Relaxed structures: Fm-3m MgS(100) on P2/c InNbO4(110)

6 cells of MgS(100) on 2 of InNbO4(110), with [001] along [001]; the film is strained by −0.5% and −3.0% in the plane and +1.3% along its normal. The learned potential PET-MAD placed the film on the substrate, for up to three pairs of terminations. DFT then relaxed up to 6 Å on each side of the interface, with the rest of the substrate held and the rest of the film rigid, and the same atoms of each slab alone.

The interface (20 In, 42 Mg, 20 Nb, 80 O and 42 S atoms), relaxed in r2SCAN+rVV10:
204
Lattice="5.1463 0 0 -0.1733 15.0936 0 0 0 50.4" pbc="T T F"
O 1.282 1.048 7.023
O 1.195 8.595 7.023
O 1.757 4.556 7.08
O 1.67 12.103 7.08
Nb 1.272 2.817 7.733
In 1.54 6.582 7.652
Nb 1.185 10.364 7.733
In 1.453 14.129 7.652
O 4.702 3.191 8.135
O 4.615 10.738 8.135
O 3.398 7.212 8.276
O 3.311 14.758 8.276
O 2.146 2.551 9.364
O 2.06 10.098 9.364
O 0.525 6.237 9.454
O 0.439 13.784 9.454
Nb 4.002 7.186 9.997
Nb 3.915 14.733 9.997
In 3.981 3.42 10.072
In 3.894 10.967 10.072
O 4.817 1.367 10.254
O 3.052 5.285 10.279
O 4.73 8.914 10.254
O 2.966 12.832 10.279
O 2.441 0.002 11.069
O 0.628 3.933 11.135
O 2.354 7.548 11.069
O 0.541 11.48 11.135
Nb 1.42 5.631 11.346
Nb 1.334 13.178 11.346
In 1.429 1.82 11.36
In 1.343 9.367 11.36
O 4.949 6.615 11.864
O 4.862 14.162 11.864
O 3.192 2.847 12.028
O 3.105 10.394 12.028
O 2.173 5.521 13.068
O 2.087 13.068 13.068
O 0.463 1.754 13.221
O 0.376 9.301 13.221
Nb 3.99 2.767 13.736
In 3.946 6.555 13.723
Nb 3.903 10.314 13.736
In 3.86 14.102 13.723
O 4.746 4.478 13.942
O 4.66 12.025 13.942
O 3.036 0.854 13.975
O 2.949 8.401 13.975
O 2.37 3.097 14.823
O 2.284 10.644 14.823
O 0.573 7.02 14.856
O 0.487 14.567 14.856
Nb 1.416 1.184 15.062
In 1.373 4.943 15.075
Nb 1.33 8.731 15.062
In 1.287 12.49 15.075
O 4.943 2.197 15.578
O 4.857 9.744 15.578
O 3.146 5.977 15.731
O 3.06 13.524 15.731
O 2.173 1.089 16.783
O 2.087 8.636 16.783
O 0.376 4.869 16.936
O 0.29 12.416 16.936
In 3.946 2.123 17.439
In 3.86 9.67 17.439
Nb 3.903 5.882 17.451
Nb 3.816 13.429 17.451
O 4.746 0.046 17.657
O 2.949 3.969 17.691
O 4.66 7.593 17.657
O 2.863 11.516 17.691
O 2.284 6.212 18.538
O 2.197 13.759 18.538
O 0.573 2.589 18.572
O 0.487 10.135 18.572
In 1.373 0.511 18.79
Nb 1.33 4.299 18.778
In 1.287 8.058 18.79
Nb 1.243 11.846 18.778
O 4.857 5.312 19.293
O 4.77 12.859 19.293
O 3.146 1.545 19.446
O 3.06 9.092 19.446
O 2.064 4.194 20.514
O 2.009 11.781 20.486
O 0.385 0.415 20.661
O 0.272 7.982 20.651
Nb 3.926 1.415 21.146
In 3.815 12.819 21.12
In 3.839 5.188 21.159
Nb 3.808 9.021 21.175
O 4.613 10.694 21.339
O 4.657 3.153 21.391
O 2.835 7.019 21.426
O 2.8 14.658 21.377
O 2.189 9.321 22.221
O 2.322 1.791 22.267
O 0.424 5.651 22.318
Nb 1.205 7.367 22.446
In 1.278 11.185 22.474
O 0.345 13.266 22.45
In 1.229 3.584 22.555
Nb 1.261 14.975 22.598
O 4.652 8.352 23.009
O 3.013 12.277 23.019
O 5.003 0.971 23.069
O 3.014 4.488 23.271
O 2.191 14.846 24.143
O 1.75 7.467 24.186
O 0.287 10.992 24.288
O 0.37 3.861 24.544
Nb 4.21 12.349 24.507
In 3.655 8.008 24.762
In 4.09 0.644 24.931
Nb 3.789 4.221 24.946
O 4.958 13.975 25.276
O 3.239 2.417 25.489
O 3.766 6.051 25.536
O 3.073 11.741 25.706
S 3.359 9.045 26.986
Mg 0.511 14.151 27.213
S 0.598 1.679 27.428
Mg 3.379 6.596 27.518
Mg 3.127 1.779 27.573
S 0.811 6.677 27.622
Mg 0.717 9.19 27.605
Mg 3.1 11.841 27.624
S 3.023 14.387 27.57
S 3.317 4.195 27.7
S 0.561 11.662 27.662
Mg 0.759 4.178 27.773
Mg 0.668 1.612 30.136
S 3.251 1.703 30.232
Mg 0.717 6.694 30.16
S 3.288 6.739 30.22
S 0.666 9.21 30.175
S 3.163 11.683 30.188
Mg 0.586 11.767 30.17
S 0.538 14.245 30.234
Mg 3.112 14.286 30.158
S 0.714 4.163 30.264
Mg 3.291 4.198 30.306
Mg 3.24 9.205 30.382
S 0.724 1.67 32.855
Mg 3.297 1.67 32.855
Mg 0.695 4.185 32.855
S 3.268 4.185 32.855
S 0.666 6.701 32.855
Mg 3.24 6.701 32.855
Mg 0.638 9.216 32.855
S 3.211 9.216 32.855
S 0.609 11.732 32.855
Mg 3.182 11.732 32.855
Mg 0.58 14.248 32.855
S 3.153 14.248 32.855
Mg 0.724 1.67 35.478
S 3.297 1.67 35.478
S 0.695 4.185 35.478
Mg 3.268 4.185 35.478
Mg 0.666 6.701 35.478
S 3.24 6.701 35.478
S 0.638 9.216 35.478
Mg 3.211 9.216 35.478
Mg 0.609 11.732 35.478
S 3.182 11.732 35.478
S 0.58 14.248 35.478
Mg 3.153 14.248 35.478
S 0.724 1.67 38.102
Mg 3.297 1.67 38.102
Mg 0.695 4.185 38.102
S 3.268 4.185 38.102
S 0.666 6.701 38.102
Mg 3.24 6.701 38.102
Mg 0.638 9.216 38.102
S 3.211 9.216 38.102
S 0.609 11.732 38.102
Mg 3.182 11.732 38.102
Mg 0.58 14.248 38.102
S 3.153 14.248 38.102
S 3.297 1.667 40.692
S 0.695 4.183 40.692
S 3.24 6.699 40.692
S 0.638 9.214 40.692
S 3.182 11.73 40.692
S 0.58 14.246 40.692
Mg 0.725 1.668 40.779
Mg 3.269 4.184 40.779
Mg 0.667 6.699 40.779
Mg 3.211 9.215 40.779
Mg 0.609 11.73 40.779
Mg 3.153 14.246 40.779
Mg 3.296 1.667 43.22
Mg 0.694 4.183 43.22
Mg 3.239 6.699 43.22
Mg 0.637 9.214 43.22
Mg 3.181 11.73 43.22
Mg 0.579 14.246 43.22
S 0.725 1.667 43.413
S 3.269 4.182 43.413
S 0.667 6.698 43.413
S 3.211 9.213 43.413
S 0.609 11.729 43.413
S 3.153 14.245 43.413

The strained slab of Fm-3m MgS(100) alone (42 Mg and 42 S atoms), relaxed in r2SCAN+rVV10:
84
Lattice="5.1463 0 0 -0.1733 15.0936 0 0 0 30.24" pbc="T T F"
S 0.736 1.661 7.171
S 3.28 4.177 7.171
S 0.678 6.693 7.171
S 3.222 9.208 7.171
S 0.62 11.724 7.171
S 3.165 14.24 7.171
Mg 3.308 1.662 7.368
Mg 0.707 4.177 7.368
Mg 3.251 6.693 7.368
Mg 0.649 9.208 7.368
Mg 3.193 11.724 7.368
Mg 0.591 14.24 7.368
Mg 0.736 1.663 9.824
Mg 3.28 4.179 9.824
Mg 0.678 6.694 9.824
Mg 3.222 9.21 9.824
Mg 0.62 11.726 9.824
Mg 3.165 14.241 9.824
S 3.309 1.663 9.891
S 0.707 4.179 9.891
S 3.251 6.694 9.891
S 0.649 9.21 9.891
S 3.194 11.725 9.891
S 0.592 14.241 9.891
S 0.736 1.667 12.496
Mg 3.309 1.667 12.496
Mg 0.707 4.182 12.496
S 3.28 4.182 12.496
S 0.678 6.698 12.496
Mg 3.251 6.698 12.496
Mg 0.649 9.213 12.496
S 3.223 9.213 12.496
S 0.621 11.729 12.496
Mg 3.194 11.729 12.496
Mg 0.592 14.245 12.496
S 3.165 14.245 12.496
Mg 0.736 1.667 15.12
S 3.309 1.667 15.12
S 0.707 4.182 15.12
Mg 3.28 4.182 15.12
Mg 0.678 6.698 15.12
S 3.251 6.698 15.12
S 0.649 9.213 15.12
Mg 3.223 9.213 15.12
Mg 0.621 11.729 15.12
S 3.194 11.729 15.12
S 0.592 14.245 15.12
Mg 3.165 14.245 15.12
S 0.736 1.667 17.743
Mg 3.309 1.667 17.743
Mg 0.707 4.182 17.743
S 3.28 4.182 17.743
S 0.678 6.698 17.743
Mg 3.251 6.698 17.743
Mg 0.649 9.213 17.743
S 3.223 9.213 17.743
S 0.621 11.729 17.743
Mg 3.194 11.729 17.743
Mg 0.592 14.245 17.743
S 3.165 14.245 17.743
S 3.309 1.664 20.334
S 0.707 4.18 20.334
S 3.252 6.696 20.334
S 0.649 9.211 20.334
S 3.194 11.727 20.334
S 0.592 14.242 20.334
Mg 0.737 1.665 20.42
Mg 3.281 4.181 20.42
Mg 0.679 6.696 20.42
Mg 3.223 9.212 20.42
Mg 0.621 11.727 20.42
Mg 3.165 14.243 20.42
Mg 3.308 1.664 22.862
Mg 0.706 4.18 22.862
Mg 3.251 6.696 22.862
Mg 0.648 9.211 22.862
Mg 3.193 11.727 22.862
Mg 0.591 14.242 22.862
S 0.736 1.664 23.055
S 3.281 4.179 23.055
S 0.678 6.695 23.055
S 3.223 9.21 23.055
S 0.621 11.726 23.055
S 3.165 14.242 23.055
